Relaxed structures from a DFT study of interstitial F at the threading screw (c-type) dislocation in GaN (P63mc)

They can include metastable forms and reference structures, such as a clean host or a free molecule. Learned potentials proposed many of the starting structures, and made any amorphous part.

The defect in the dipole's cell (FGa336N336, charge +3, net moment 2 μB), relaxed in r2SCAN:
673
Lattice="17.5781 -19.2567 2.5678 20.6375 19.2567 -2.5087 0 0 10.3674" pbc="T T T"
N 16.959 10.541 -1.321
N 23.308 10.57 -1.314
N 15.365 13.31 -1.344
N 24.894 13.331 -1.298
N 20.134 10.556 -1.241
N 18.539 13.316 -1.167
N 21.717 13.327 -1.156
N 23.292 16.093 -0.985
Ga 13.75 8.696 -0.899
Ga 26.517 8.737 -0.913
N 20.112 16.084 -0.93
Ga 15.342 11.448 -0.769
Ga 15.347 5.952 -0.655
Ga 24.896 6.02 -0.708
Ga 16.94 8.704 -0.675
Ga 23.319 8.739 -0.683
Ga 24.922 11.478 -0.744
Ga 20.132 8.719 -0.602
Ga 18.535 11.458 -0.604
Ga 21.727 11.473 -0.598
Ga 18.539 5.966 -0.516
Ga 21.724 5.983 -0.531
Ga 16.936 14.202 -0.533
Ga 23.32 14.22 -0.508
Ga 23.304 3.251 -0.377
Ga 20.127 14.211 -0.445
Ga 16.954 3.216 -0.336
Ga 20.135 3.228 -0.296
N 4.26 3.236 -0.241
Ga 18.521 16.953 -0.212
Ga 21.706 16.963 -0.213
Ga 12.213 0.475 -0.003
Ga 15.387 0.469 -0.023
Ga 18.56 0.471 -0.011
Ga 21.717 0.484 -0.009
N 32.838 3.224 -0.007
N 7.503 3.225 0.075
Ga 2.64 2.288 0.239
N 9.309 0.32 0.278
Ga 23.36 -2.272 0.377
Ga 5.832 2.282 0.367
Ga 34.487 2.275 0.388
N 31.235 5.964 0.447
Ga 13.83 -2.286 0.461
N 9.053 5.951 0.516
N 28.233 -3.193 0.58
Ga 26.537 -2.277 0.642
N 29.61 3.198 0.598
Ga 31.308 2.284 0.656
N 10.619 8.708 0.715
N 29.656 8.73 0.71
Ga 24.964 -5.031 0.804
N 8.957 -3.151 0.766
N 10.734 3.216 0.823
Ga 32.885 5.034 0.834
N 29.78 -5.955 0.865
N 7.43 -5.925 0.907
Ga 12.247 -5.036 0.886
Ga 10.652 -2.273 0.898
Ga 9.051 2.396 0.883
Ga 7.394 5.035 0.885
N 28.068 5.96 0.891
N 12.222 5.948 0.983
N 26.485 8.731 1.043
Ga 10.651 -7.774 1.12
Ga 26.558 -7.794 1.105
N 13.791 8.703 1.056
Ga 28.127 -5.032 1.247
N 24.903 5.954 1.246
Ga 8.983 7.781 1.165
N 15.378 11.46 1.184
N 24.897 11.498 1.211
Ga 9.065 -4.994 1.347
N 5.815 -3.164 1.314
N 31.328 -3.152 1.267
N 26.516 3.16 1.282
Ga 29.72 5.037 1.272
N 15.373 5.926 1.301
N 16.96 8.696 1.279
N 23.311 8.723 1.271
N 18.547 11.469 1.348
N 13.801 3.145 1.434
Ga 10.582 5.036 1.402
N 18.551 5.937 1.439
N 21.729 5.948 1.423
N 20.135 8.709 1.351
N 21.721 11.482 1.355
N 16.964 14.229 1.419
N 23.305 14.253 1.447
Ga 7.477 -7.771 1.48
Ga 29.733 -7.804 1.484
Ga 28.115 7.809 1.514
N 20.13 14.237 1.508
N 34.509 -3.173 1.564
N 29.588 -0.33 1.553
N 28.253 0.337 1.556
N 16.972 3.168 1.621
N 23.336 3.181 1.58
Ga 12.163 7.79 1.552
N 7.177 -0.378 1.686
N 20.154 3.18 1.66
Ga 13.753 10.535 1.676
Ga 26.521 10.568 1.697
N 18.537 16.992 1.741
N 21.708 17.001 1.741
Ga 31.315 -5.06 1.752
Ga 5.874 -5.036 1.778
Ga 29.655 -2.324 1.768
N 4.171 -0.394 1.813
Ga 28.188 2.329 1.78
Ga 26.532 5.066 1.773
Ga 15.348 7.785 1.849
Ga 24.928 7.817 1.823
Ga 7.399 -2.274 1.888
N 1.028 -0.412 1.863
N 32.878 -0.401 1.901
N 36.069 -0.416 1.941
N 15.406 0.4 1.934
N 18.584 0.419 1.945
N 21.769 0.424 1.949
N 24.965 0.408 1.904
Ga 13.756 5.036 1.873
Ga 16.947 10.532 1.909
Ga 23.331 10.562 1.916
Ga 15.358 13.267 1.884
Ga 24.926 13.318 1.93
N 12.244 0.32 1.96
Ga 18.543 7.794 1.995
Ga 21.736 7.807 1.987
Ga 20.138 10.547 1.99
Ga 12.226 2.253 2.051
Ga 16.952 5.044 2.093
Ga 20.143 5.053 2.147
Ga 23.334 5.062 2.055
Ga 18.541 13.285 2.062
Ga 21.732 13.301 2.073
Ga 4.247 -2.284 2.194
N 20.203 -2.327 2.249
Ga 32.908 -2.309 2.222
N 2.626 2.348 2.195
Ga 24.938 2.314 2.233
Ga 23.319 16.053 2.242
N 15.412 -16.025 2.305
N 18.62 -16.023 2.254
N 17.01 -2.335 2.263
N 23.404 -2.327 2.336
Ga 8.783 0.359 2.309
Ga 15.383 2.293 2.31
N 34.443 2.335 2.347
N 5.815 2.371 2.316
Ga 20.128 16.038 2.298
N 13.828 -2.35 2.415
Ga 18.563 2.301 2.383
Ga 21.747 2.31 2.371
N 17.007 -13.288 2.497
N 20.218 -13.287 2.512
N 18.609 -5.072 2.474
N 21.809 -5.066 2.532
N 13.796 -13.289 2.639
N 18.61 -10.55 2.6
N 17.008 -7.813 2.617
N 20.212 -7.809 2.613
N 15.412 -5.077 2.566
N 26.626 -2.363 2.612
Ga 2.605 0.461 2.598
Ga 5.709 0.47 2.601
N 31.22 2.37 2.625
N 23.431 -13.291 2.7
N 15.403 -10.551 2.67
N 21.818 -10.549 2.686
Ga 13.854 -0.455 2.74
Ga 17.002 -0.453 2.686
Ga 26.522 -0.468 2.68
Ga 20.172 -0.448 2.686
Ga 23.348 -0.438 2.707
Ga 34.494 0.443 2.707
Ga 31.322 0.473 2.682
Ga 37.665 0.453 2.678
Ga 17.03 -16.972 2.807
N 13.808 -7.811 2.777
N 23.414 -7.803 2.763
N 12.221 -5.076 2.84
N 25.006 -5.054 2.759
N 7.434 5.039 2.839
N 32.844 5.06 2.789
N 12.199 -10.538 2.889
N 25.019 -10.547 2.928
N 10.665 -2.362 2.867
N 8.982 2.227 2.852
Ga 15.439 -3.21 3.049
Ga 18.607 -3.204 2.965
Ga 21.786 -3.196 3.007
Ga 4.206 3.211 2.985
Ga 15.426 -14.22 3.119
Ga 18.612 -14.219 3.059
N 10.607 -7.768 3.078
N 26.605 -7.787 3.062
Ga 10.808 -0.5 3.078
N 9.031 7.763 3.123
Ga 21.796 -14.221 3.153
Ga 17.017 -11.469 3.228
Ga 20.202 -11.467 3.239
Ga 18.61 -8.714 3.249
Ga 17.022 -5.963 3.19
Ga 20.2 -5.957 3.176
N 28.208 -5.025 3.207
Ga 24.973 -3.18 3.2
Ga 32.874 3.183 3.218
N 29.64 5.031 3.232
Ga 15.427 -8.718 3.327
Ga 21.793 -8.711 3.325
Ga 23.379 -5.951 3.319
N 9.01 -4.979 3.31
Ga 12.294 -3.229 3.335
Ga 7.378 3.164 3.294
Ga 13.83 -11.465 3.371
Ga 23.384 -11.468 3.41
N 7.433 -7.751 3.437
N 29.781 -7.788 3.44
Ga 13.847 -5.969 3.364
N 10.63 4.972 3.365
N 12.204 7.755 3.51
N 28.069 7.796 3.47
Ga 12.238 -8.703 3.55
Ga 24.972 -8.711 3.553
Ga 26.55 -5.949 3.641
N 13.788 10.53 3.631
Ga 10.653 -11.46 3.656
Ga 10.651 -5.934 3.709
N 5.843 -4.977 3.736
N 31.383 -5.042 3.703
N 29.868 -2.284 3.695
N 27.977 2.288 3.707
N 26.465 5.048 3.724
Ga 8.979 5.925 3.742
Ga 31.298 5.952 3.674
N 26.486 10.565 3.652
Ga 28.163 -3.221 3.828
N 7.425 -2.159 3.849
Ga 29.681 3.225 3.844
N 13.799 4.99 3.83
N 15.377 7.767 3.804
N 24.895 7.805 3.776
N 15.369 13.306 3.836
Ga 9.063 -8.693 3.88
Ga 28.145 -8.716 3.897
N 18.551 7.781 3.948
N 21.724 7.794 3.94
Ga 10.57 8.694 3.942
Ga 29.704 8.722 3.937
N 16.961 10.54 3.861
N 20.135 10.554 3.943
N 23.31 10.564 3.87
N 24.893 13.329 3.886
Ga 9.065 -3.163 3.979
N 12.254 2.188 3.999
Ga 10.606 3.165 4.046
N 16.968 5.012 4.047
N 23.307 5.035 4.007
N 18.54 13.315 4.016
N 21.718 13.325 4.027
Ga 29.736 -5.975 4.096
Ga 7.475 -5.93 4.133
N 4.251 -2.233 4.149
N 20.14 5.026 4.1
Ga 28.112 5.981 4.121
N 32.961 -2.271 4.174
N 24.885 2.276 4.186
Ga 12.162 5.938 4.211
N 23.29 16.092 4.198
N 15.387 2.247 4.263
N 18.562 2.263 4.336
N 21.732 2.271 4.324
Ga 13.752 8.695 4.285
Ga 26.52 8.731 4.271
N 20.111 16.084 4.253
Ga 15.345 11.446 4.412
Ga 24.923 11.476 4.44
Ga 31.361 -3.282 4.502
Ga 5.889 -3.178 4.542
N 5.841 0.536 4.531
Ga 26.484 3.288 4.518
Ga 15.35 5.952 4.529
Ga 24.912 5.997 4.473
Ga 16.942 8.703 4.509
Ga 23.325 8.731 4.5
N 16.974 -0.49 4.64
N 20.161 -0.484 4.64
N 26.438 -0.485 4.629
N 2.645 0.501 4.551
N 31.403 0.486 4.63
N 37.678 0.491 4.632
Ga 20.135 8.717 4.582
Ga 18.536 11.457 4.579
Ga 21.729 11.47 4.585
Ga 16.936 14.201 4.649
Ga 29.93 -0.652 4.747
N 13.763 -0.501 4.695
N 23.327 -0.483 4.66
N 34.514 0.488 4.66
Ga 13.761 3.208 4.663
Ga 18.542 5.964 4.668
Ga 21.73 5.979 4.653
Ga 20.128 14.21 4.738
Ga 23.32 14.219 4.676
N 17.008 -16.92 4.763
Ga 34.526 -3.237 4.79
Ga 27.909 0.656 4.754
Ga 16.959 3.214 4.849
Ga 23.322 3.243 4.806
N 18.597 -3.228 4.92
Ga 7.478 -0.405 4.929
N 4.252 3.24 4.942
Ga 20.144 3.225 4.888
N 18.607 -14.177 5.013
N 15.387 -3.23 5.005
N 21.806 -3.225 4.964
N 10.429 -0.354 5.035
Ga 18.521 16.953 4.97
Ga 21.705 16.963 4.97
N 15.405 -14.184 5.073
N 21.808 -14.171 5.106
N 17.002 -5.968 5.143
N 20.212 -5.966 5.131
Ga 1.062 -0.464 5.093
Ga 4.25 -0.453 5.052
Ga 32.956 -0.508 5.123
Ga 24.887 0.512 5.126
N 17.006 -11.444 5.182
N 20.211 -11.441 5.192
N 18.609 -8.705 5.202
N 25.021 -3.22 5.162
Ga 36.106 -0.478 5.167
Ga 12.198 0.482 5.204
Ga 15.384 0.469 5.165
Ga 18.566 0.47 5.173
Ga 21.737 0.483 5.175
N 32.824 3.223 5.18
N 13.802 -11.449 5.326
N 15.402 -8.707 5.28
N 21.817 -8.708 5.279
N 13.792 -5.961 5.319
N 23.419 -5.965 5.276
N 12.156 -3.2 5.297
N 7.494 3.227 5.258
N 23.416 -11.457 5.364
N 9.242 0.416 5.402
Ga 2.634 2.289 5.423
Ga 15.425 -16.057 5.532
Ga 18.607 -16.049 5.483
N 12.197 -8.702 5.506
N 25.016 -8.72 5.509
Ga 17.004 -2.285 5.492
Ga 20.189 -2.281 5.477
N 10.608 -11.464 5.612
N 26.618 -5.962 5.599
Ga 13.821 -2.284 5.645
Ga 23.372 -2.27 5.561
Ga 5.821 2.288 5.555
Ga 34.475 2.273 5.572
N 31.23 5.964 5.632
Ga 17.015 -13.301 5.726
Ga 20.197 -13.296 5.741
N 10.587 -5.935 5.667
Ga 18.607 -5.038 5.703
N 9.053 5.949 5.7
Ga 18.608 -10.546 5.83
N 9.019 -8.699 5.835
Ga 17.016 -7.794 5.848
Ga 20.202 -7.792 5.843
Ga 15.423 -5.04 5.797
Ga 21.791 -5.034 5.762
N 28.247 -3.201 5.77
Ga 26.554 -2.288 5.848
N 29.595 3.206 5.787
Ga 13.834 -13.305 5.866
Ga 23.381 -13.309 5.925
Ga 15.424 -10.548 5.9
Ga 21.794 -10.548 5.915
N 28.195 -8.73 5.854
Ga 31.29 2.295 5.862
N 10.619 8.705 5.898
N 29.655 8.73 5.893
Ga 13.832 -7.792 6.006
Ga 23.385 -7.793 5.993
N 29.783 -5.962 6.049
Ga 24.968 -5.033 5.989
N 8.943 -3.147 5.953
N 10.737 3.214 6.02
Ga 32.88 5.035 6.019
Ga 12.241 -10.544 6.116
N 7.427 -5.926 6.089
Ga 12.241 -5.029 6.07
Ga 10.631 -2.267 6.111
Ga 9.043 2.394 6.075
Ga 7.391 5.035 6.069
N 28.064 5.966 6.075
Ga 24.976 -10.558 6.156
N 12.222 5.946 6.167
N 13.791 8.699 6.24
N 26.483 8.732 6.226
Ga 10.65 -7.773 6.305
Ga 26.56 -7.795 6.289
Ga 8.983 7.78 6.349
Ga 28.135 -5.033 6.436
N 24.9 5.957 6.425
N 15.386 11.443 6.366
N 24.896 11.496 6.395
Ga 9.06 -4.994 6.532
N 5.812 -3.165 6.499
N 31.335 -3.165 6.45
N 26.508 3.172 6.465
Ga 29.711 5.037 6.461
N 15.373 5.922 6.485
N 16.962 8.69 6.462
N 20.136 8.707 6.535
N 23.31 8.723 6.453
N 18.55 11.465 6.532
N 21.722 11.481 6.538
N 13.8 3.138 6.623
Ga 10.584 5.035 6.592
N 18.552 5.934 6.622
N 21.729 5.947 6.607
N 16.971 14.221 6.603
N 23.307 14.251 6.63
Ga 7.476 -7.773 6.663
Ga 29.734 -7.808 6.668
N 34.507 -3.173 6.747
N 29.601 -0.336 6.697
N 28.235 0.344 6.701
Ga 12.163 7.788 6.737
Ga 28.114 7.811 6.698
N 20.134 14.236 6.691
N 16.973 3.166 6.805
N 20.155 3.178 6.844
N 23.337 3.18 6.762
Ga 31.32 -5.063 6.93
Ga 29.698 -2.288 6.943
N 7.165 -0.377 6.864
Ga 13.756 10.53 6.859
Ga 26.52 10.567 6.881
N 18.55 16.99 6.924
N 21.715 17 6.924
Ga 5.873 -5.036 6.961
N 1.024 -0.411 7.047
N 4.167 -0.393 7.002
Ga 28.146 2.293 6.956
Ga 26.527 5.069 6.951
Ga 15.348 7.782 7.033
Ga 24.926 7.817 7.005
Ga 7.392 -2.262 7.076
N 32.855 -0.398 7.084
N 36.063 -0.416 7.123
N 15.407 0.395 7.12
N 18.586 0.417 7.128
N 21.775 0.423 7.131
N 24.986 0.405 7.087
Ga 13.755 5.03 7.057
Ga 16.952 10.523 7.093
Ga 23.331 10.561 7.099
Ga 15.375 13.244 7.069
Ga 24.926 13.314 7.114
N 12.235 0.291 7.151
Ga 12.229 2.227 7.242
Ga 23.334 5.062 7.237
Ga 18.544 7.79 7.179
Ga 21.736 7.806 7.17
Ga 20.14 10.545 7.173
Ga 18.548 13.28 7.246
Ga 16.951 5.042 7.276
Ga 20.143 5.052 7.33
Ga 21.734 13.299 7.256
N 18.614 -16.023 7.438
Ga 4.246 -2.284 7.377
N 17.014 -2.337 7.446
N 20.207 -2.328 7.432
Ga 32.906 -2.307 7.405
N 2.621 2.349 7.379
Ga 24.939 2.313 7.416
Ga 23.323 16.052 7.426
N 15.403 -16.028 7.489
N 23.413 -2.329 7.518
Ga 8.801 0.345 7.5
Ga 15.384 2.288 7.494
N 34.433 2.336 7.53
N 5.807 2.372 7.504
Ga 20.137 16.036 7.481
N 13.832 -2.363 7.596
Ga 18.563 2.299 7.566
Ga 21.748 2.309 7.553
N 17.004 -13.29 7.68
N 20.215 -13.286 7.695
N 15.416 -5.082 7.75
N 18.612 -5.073 7.657
N 21.812 -5.066 7.716
N 13.793 -13.291 7.823
N 18.61 -10.55 7.783
N 17.01 -7.815 7.801
N 20.214 -7.809 7.796
N 26.649 -2.349 7.817
Ga 2.603 0.461 7.782
Ga 5.717 0.469 7.784
N 31.197 2.356 7.83
N 23.43 -13.29 7.882
N 15.403 -10.554 7.853
N 21.818 -10.548 7.87
N 23.415 -7.801 7.947
N 25.012 -5.051 7.943
Ga 13.845 -0.465 7.92
Ga 17.003 -0.456 7.868
Ga 20.175 -0.448 7.868
Ga 23.358 -0.439 7.881
Ga 26.566 -0.447 7.873
Ga 34.484 0.444 7.882
Ga 31.278 0.452 7.875
Ga 37.662 0.453 7.861
Ga 17.023 -16.972 7.991
N 13.811 -7.818 7.959
N 12.23 -5.094 8.021
N 8.964 2.261 8.039
N 7.424 5.055 8.023
N 32.837 5.057 7.973
N 12.199 -10.54 8.072
N 25.019 -10.548 8.112
Ga 18.611 -3.205 8.148
N 10.681 -2.424 8.066
Ga 18.61 -14.22 8.243
N 26.607 -7.787 8.246
Ga 15.443 -3.214 8.232
Ga 21.792 -3.195 8.19
Ga 4.201 3.212 8.169
Ga 15.423 -14.223 8.303
Ga 21.794 -14.218 8.337
N 10.608 -7.774 8.261
Ga 10.718 -0.542 8.271
N 9.031 7.766 8.306
Ga 17.017 -11.471 8.412
Ga 20.202 -11.466 8.423
Ga 18.612 -8.715 8.432
Ga 17.025 -5.965 8.373
Ga 20.203 -5.956 8.36
N 28.218 -5.029 8.396
Ga 24.985 -3.175 8.383
Ga 32.862 3.178 8.401
N 29.631 5.036 8.421
Ga 15.43 -8.722 8.51
Ga 21.794 -8.71 8.508
Ga 13.853 -5.979 8.547
Ga 23.383 -5.948 8.503
N 9.009 -4.998 8.492
Ga 12.307 -3.249 8.526
Ga 7.374 3.179 8.468
Ga 13.83 -11.467 8.555
Ga 23.384 -11.467 8.593
N 7.431 -7.756 8.621
N 29.783 -7.797 8.624
N 10.627 4.975 8.551
Ga 12.24 -8.706 8.734
Ga 24.973 -8.71 8.736
N 12.203 7.756 8.694
N 28.068 7.804 8.655
Ga 10.651 -11.461 8.84
Ga 26.556 -5.947 8.824
N 13.786 10.532 8.814
N 26.486 10.569 8.836
Ga 10.656 -5.94 8.89
N 31.407 -5.088 8.882
N 5.843 -4.984 8.919
N 29.949 -2.351 8.894
N 27.896 2.357 8.907
N 26.441 5.095 8.903
Ga 8.976 5.928 8.924
Ga 31.293 5.95 8.857
Ga 28.211 -3.219 9.006
N 7.431 -2.182 9.034
F 28.919 0.001 9.03
Ga 29.634 3.224 9.023
N 13.795 4.989 9.013
N 15.375 7.767 8.988
N 24.887 7.822 8.958
Ga 9.063 -8.694 9.063
Ga 28.145 -8.719 9.081
N 18.549 7.783 9.132
N 21.721 7.798 9.123
Ga 10.569 8.695 9.126
Ga 29.704 8.725 9.121
Ga 9.077 -3.182 9.152
N 12.24 2.18 9.188
Ga 10.567 3.148 9.191
N 16.965 5.013 9.23
N 23.3 5.042 9.191
Ga 29.743 -5.984 9.278
Ga 7.475 -5.936 9.317
N 4.256 -2.236 9.332
N 20.136 5.028 9.283
Ga 28.105 5.991 9.304
N 32.986 -2.28 9.361
N 15.382 2.248 9.447
N 24.861 2.286 9.372
Ga 12.157 5.936 9.394
N 18.556 2.264 9.52
N 21.72 2.273 9.507
Ga 31.411 -3.346 9.677
Ga 5.891 -3.188 9.722
N 2.659 0.5 9.734
N 5.873 0.523 9.721
Ga 26.435 3.352 9.693
N 16.973 -0.492 9.823
N 20.149 -0.486 9.822
N 23.289 -0.49 9.835
N 26.381 -0.47 9.832
N 31.461 0.473 9.833
N 34.554 0.496 9.835
N 37.695 0.493 9.814
Ga 13.752 3.207 9.841
N 17.003 -16.92 9.947
N 13.776 -0.508 9.878
Ga 34.544 -3.245 9.975
N 18.596 -3.23 10.103
N 21.799 -3.228 10.147
Ga 30.167 -0.83 10.083
Ga 7.514 -0.439 10.092
Ga 27.676 0.832 10.088
N 18.605 -14.177 10.197
N 15.392 -3.234 10.188
Ga 4.264 -0.457 10.232
N 15.402 -14.185 10.257
N 21.804 -14.17 10.29
N 17.003 -5.97 10.327
N 20.21 -5.967 10.314
N 25.008 -3.22 10.342
Ga 1.074 -0.464 10.276
Ga 33.019 -0.503 10.306
N 10.5 -0.431 10.26
Ga 24.825 0.508 10.31
N 17.005 -11.445 10.365
N 20.21 -11.44 10.375
N 18.609 -8.706 10.385
Ga 36.13 -0.479 10.351
N 13.801 -11.451 10.51
N 23.413 -11.451 10.547
N 15.403 -8.71 10.464
N 21.815 -8.707 10.462
N 13.797 -5.968 10.504
N 23.417 -5.965 10.459
N 12.178 -3.218 10.489
Ga 15.419 -16.059 10.715
Ga 18.604 -16.049 10.666
N 12.198 -8.704 10.69
N 25.015 -8.718 10.692
Ga 17.005 -2.286 10.675
Ga 20.184 -2.282 10.66
N 10.607 -11.464 10.797
N 26.613 -5.96 10.782
N 10.591 -5.938 10.85
Ga 17.013 -13.302 10.91
Ga 20.195 -13.296 10.924
Ga 18.606 -5.039 10.887
Ga 21.788 -5.036 10.945
Ga 13.83 -13.308 11.05
Ga 18.606 -10.546 11.014
N 9.02 -8.698 11.019
N 28.194 -8.727 11.038
Ga 17.016 -7.795 11.032
Ga 20.2 -7.792 11.027
Ga 15.425 -5.042 10.98
Ga 23.376 -13.303 11.109
Ga 15.423 -10.551 11.084
Ga 21.791 -10.546 11.099
Ga 13.834 -7.796 11.191
Ga 23.384 -7.793 11.176
Ga 24.975 -10.556 11.34
Ga 12.24 -10.545 11.3
